Relaxed point defects in Si4O8Se (P1)

Each is one defect in a periodic cell, named by the atoms that it adds and removes. Nearby atoms may have rearranged, and its site needn't be the most stable one. Unless it was free, the lattice is the bulk crystal's, which may come from another functional.

O in place of one Se atom (O49Se5Si24, charge -2), loosely relaxed in r2SCAN:
78
Lattice="-0.033 -0.0465 -10.0424 2.1916 -10.9131 -0.0433 -11.2043 -0.0039 -0.0365" pbc="T T T"
O -3.81 -10.945 -9.89
O -5.831 -7.758 -9.878
O 0.724 -5.261 -9.902
O -2.575 -7.44 -9.805
O -2.284 -3.412 -9.843
O -7.125 -3.344 -9.695
O -8.724 -7.127 -9.291
O -7.49 -9.262 -9.154
O -3.926 -1.484 -9.203
Se -8.978 -10.24 -9.035
O -1.603 -9.763 -9.048
O -4.698 -4.038 -9.006
O -0.106 -7.553 -8.945
Si -7.168 -7.548 -8.892
Si 1.093 -6.47 -8.879
Si -1.568 -8.174 -8.763
O -6.737 -5.813 -8.828
Si -3.479 -2.989 -8.844
Si -4.743 -0.146 -8.846
Si -6.281 -4.325 -8.689
O 1.118 -5.817 -7.395
O -2.099 -7.929 -7.256
O -6.889 -7.713 -7.27
O -2.885 -2.992 -7.342
O -5.311 -0.258 -7.341
O -6.511 -3.715 -7.188
Se 1.35 -10.09 -6.723
O -5.209 -9.699 -6.702
O -0.458 -3.832 -6.661
O -9.072 -3.504 -6.601
O -2.52 -5.442 -6.533
O -4.466 -7.188 -6.402
Si -10.257 -4.582 -6.422
O -7.49 -1.399 -6.383
Si -5.727 -8.215 -6.32
Si -2.032 -3.919 -6.34
Si -6.546 -0.094 -6.311
Si -2.891 -6.973 -6.224
Si -7.587 -3.001 -6.227
O -3.734 -10.843 -4.873
O 0.963 -5.165 -4.883
Se -0.204 -0.763 -4.941
O -6.242 -8.233 -4.788
O -2.293 -3.429 -4.829
O -2.447 -7.317 -4.709
O -7.26 -3.385 -4.686
O -8.551 -7.067 -4.165
O -3.796 -1.316 -4.159
O 0.097 -7.521 -4.122
O -1.527 -9.649 -4.006
O -6.323 -5.753 -3.998
O -4.724 -3.741 -4.015
Si -2.484 -10.931 -3.853
Si 1.222 -6.4 -3.867
Si -1.365 -8.07 -3.76
Si -6.996 -7.214 -3.8
Si -3.404 -2.835 -3.829
Si -6.237 -4.183 -3.72
Se -8.248 -10.632 -3.171
O -10.042 -5.765 -2.421
O -6.783 -7.666 -2.275
O -2.853 -2.926 -2.32
O -5.299 -0.118 -2.321
O -1.672 -7.717 -2.218
O -6.603 -3.844 -2.184
O -4.215 -7.357 -1.835
O -0.449 -3.786 -1.673
Se 1.439 -9.792 -1.551
O -5.299 -9.724 -1.613
O -2.552 -5.371 -1.463
O -7.429 -1.441 -1.471
Si -10.284 -4.574 -1.36
O -9.077 -3.508 -1.399
Si -5.555 -8.145 -1.34
Si -2.756 -6.955 -1.301
Si -2.015 -3.861 -1.312
Si -6.563 -0.089 -1.299
Si -7.559 -3.021 -1.164

O in place of one Se atom (O49Se5Si24, charge +1, atomic moments summing to 0.7 μB), loosely relaxed in r2SCAN:
78
Lattice="-0.033 -0.0465 -10.0424 2.1916 -10.9131 -0.0433 -11.2043 -0.0039 -0.0365" pbc="T T T"
O -3.817 -10.786 -9.963
O -6.347 -8.145 -9.917
O 0.801 -5.21 -9.928
O -2.225 -3.24 -9.933
O -2.539 -7.242 -9.748
O -7.144 -3.251 -9.745
O -3.87 -1.294 -9.303
O -8.668 -7.095 -9.231
O -1.608 -9.627 -9.052
O -4.642 -3.818 -9.066
Si -2.566 -10.922 -8.953
O -0.013 -7.561 -9.012
O -6.447 -5.681 -9.032
Se -0.187 -1.28 -9.016
Si -7.092 -7.149 -8.893
Si 1.109 -6.412 -8.894
Si -3.414 -2.787 -8.928
Si -1.532 -8.041 -8.766
Si -6.198 -4.12 -8.767
O -10.358 -0.387 -7.679
O -6.877 -7.702 -7.393
O 1.11 -5.78 -7.407
O -2.805 -2.799 -7.434
O -5.337 -0.201 -7.419
O -1.971 -7.754 -7.238
O -6.54 -3.712 -7.24
O -5.269 -9.682 -6.775
O -0.463 -3.745 -6.704
O -2.634 -5.287 -6.622
O -9.097 -3.456 -6.612
O -4.449 -7.17 -6.504
O -7.508 -1.364 -6.45
Si -5.705 -8.181 -6.392
Si -10.281 -4.537 -6.441
Si -2.058 -3.802 -6.417
Si -6.564 -0.057 -6.38
Se -8.889 -10.618 -6.254
Si -2.891 -6.839 -6.274
Si -7.597 -2.963 -6.269
O -3.757 -10.779 -4.944
O -6.305 -8.164 -4.892
O 0.878 -5.114 -4.9
O -2.297 -3.267 -4.917
O -2.481 -7.118 -4.738
O -7.256 -3.324 -4.733
Se 0.185 -1.331 -4.4
O -8.606 -7.041 -4.274
O -3.758 -1.185 -4.221
O -1.586 -9.513 -4.055
O 0.039 -7.453 -3.982
O -6.336 -5.685 -4.048
O -4.725 -3.646 -4.033
Si -2.505 -10.833 -3.928
Si -7.038 -7.126 -3.897
Si 1.192 -6.331 -3.882
Si -3.417 -2.722 -3.89
Si -1.486 -7.931 -3.755
Si -6.239 -4.109 -3.755
Se -8.028 -10.865 -2.794
O -6.869 -7.661 -2.385
O -9.917 -5.705 -2.435
O -2.789 -2.801 -2.408
O -5.293 -0.053 -2.389
O -1.919 -7.651 -2.226
O -6.634 -3.785 -2.223
O -5.334 -9.677 -1.739
O -0.449 -3.808 -1.745
O -4.427 -7.19 -1.506
O -2.678 -5.25 -1.483
O -7.433 -1.351 -1.515
Si -5.715 -8.149 -1.368
Si -10.249 -4.519 -1.394
Si -2.025 -3.786 -1.39
O -9.114 -3.372 -1.427
Si -6.546 -0.008 -1.373
Si -2.884 -6.824 -1.229
Si -7.574 -2.932 -1.222
Se 1.598 -10.843 -0.766

O in place of one Se atom (O49Se5Si24, charge -1, atomic moments summing to 0.6 μB), loosely relaxed in r2SCAN:
78
Lattice="-0.033 -0.0465 -10.0424 2.1916 -10.9131 -0.0433 -11.2043 -0.0039 -0.0365" pbc="T T T"
O -3.831 -10.942 -9.892
O -5.893 -7.791 -9.868
O 0.737 -5.306 -9.917
O -2.298 -3.415 -9.859
O -2.564 -7.419 -9.791
O -7.118 -3.335 -9.707
O -8.729 -7.202 -9.279
O -3.943 -1.488 -9.208
O -1.616 -9.769 -9.051
O -7.426 -9.312 -8.985
O -4.696 -4.053 -9.006
O -0.083 -7.609 -8.94
Si 1.096 -6.499 -8.88
Si -3.487 -2.993 -8.852
Si -1.572 -8.179 -8.757
Si -7.162 -7.49 -8.84
O -6.762 -5.788 -8.819
Si -4.764 -0.153 -8.85
Se -8.809 -10.342 -8.74
Si -6.283 -4.301 -8.688
O 1.132 -5.827 -7.407
O -2.873 -2.99 -7.358
O -5.322 -0.258 -7.342
O -2.084 -7.926 -7.245
O -6.879 -7.678 -7.225
O -6.507 -3.69 -7.191
Se 1.281 -9.963 -6.731
O -5.215 -9.691 -6.705
O -0.448 -3.828 -6.667
O -9.073 -3.498 -6.607
O -2.513 -5.435 -6.53
O -4.455 -7.181 -6.391
Si -10.248 -4.586 -6.437
O -7.512 -1.384 -6.376
Si -5.707 -8.209 -6.294
Si -2.025 -3.912 -6.348
Si -6.554 -0.088 -6.312
Si -2.88 -6.965 -6.217
Si -7.591 -2.989 -6.228
Se -0.268 -0.712 -5.05
O -3.741 -10.831 -4.874
O 0.968 -5.174 -4.899
O -6.239 -8.238 -4.765
O -2.285 -3.392 -4.846
O -2.446 -7.299 -4.697
O -7.255 -3.37 -4.689
O -8.553 -7.092 -4.168
O 0.107 -7.544 -4.119
O -3.797 -1.302 -4.149
O -1.526 -9.644 -4.001
O -6.323 -5.74 -4.014
O -4.714 -3.74 -4.023
Si -2.497 -10.922 -3.852
Si 1.223 -6.403 -3.883
Si -1.373 -8.062 -3.756
Si -6.991 -7.192 -3.801
Si -3.404 -2.826 -3.836
Si -6.232 -4.169 -3.727
Se -8.234 -10.601 -3.285
O -10.034 -5.788 -2.43
O -6.79 -7.66 -2.276
O -2.833 -2.921 -2.334
O -5.316 -0.1 -2.321
O -1.662 -7.721 -2.206
O -6.595 -3.842 -2.19
Se 1.454 -9.825 -1.801
O -4.218 -7.389 -1.805
O -0.445 -3.808 -1.665
O -5.35 -9.74 -1.604
O -2.572 -5.378 -1.482
O -7.447 -1.441 -1.486
Si -10.276 -4.595 -1.366
O -9.077 -3.52 -1.405
Si -5.573 -8.156 -1.334
Si -2.758 -6.961 -1.293
Si -2.019 -3.874 -1.323
Si -6.581 -0.089 -1.302
Si -7.559 -3.024 -1.175
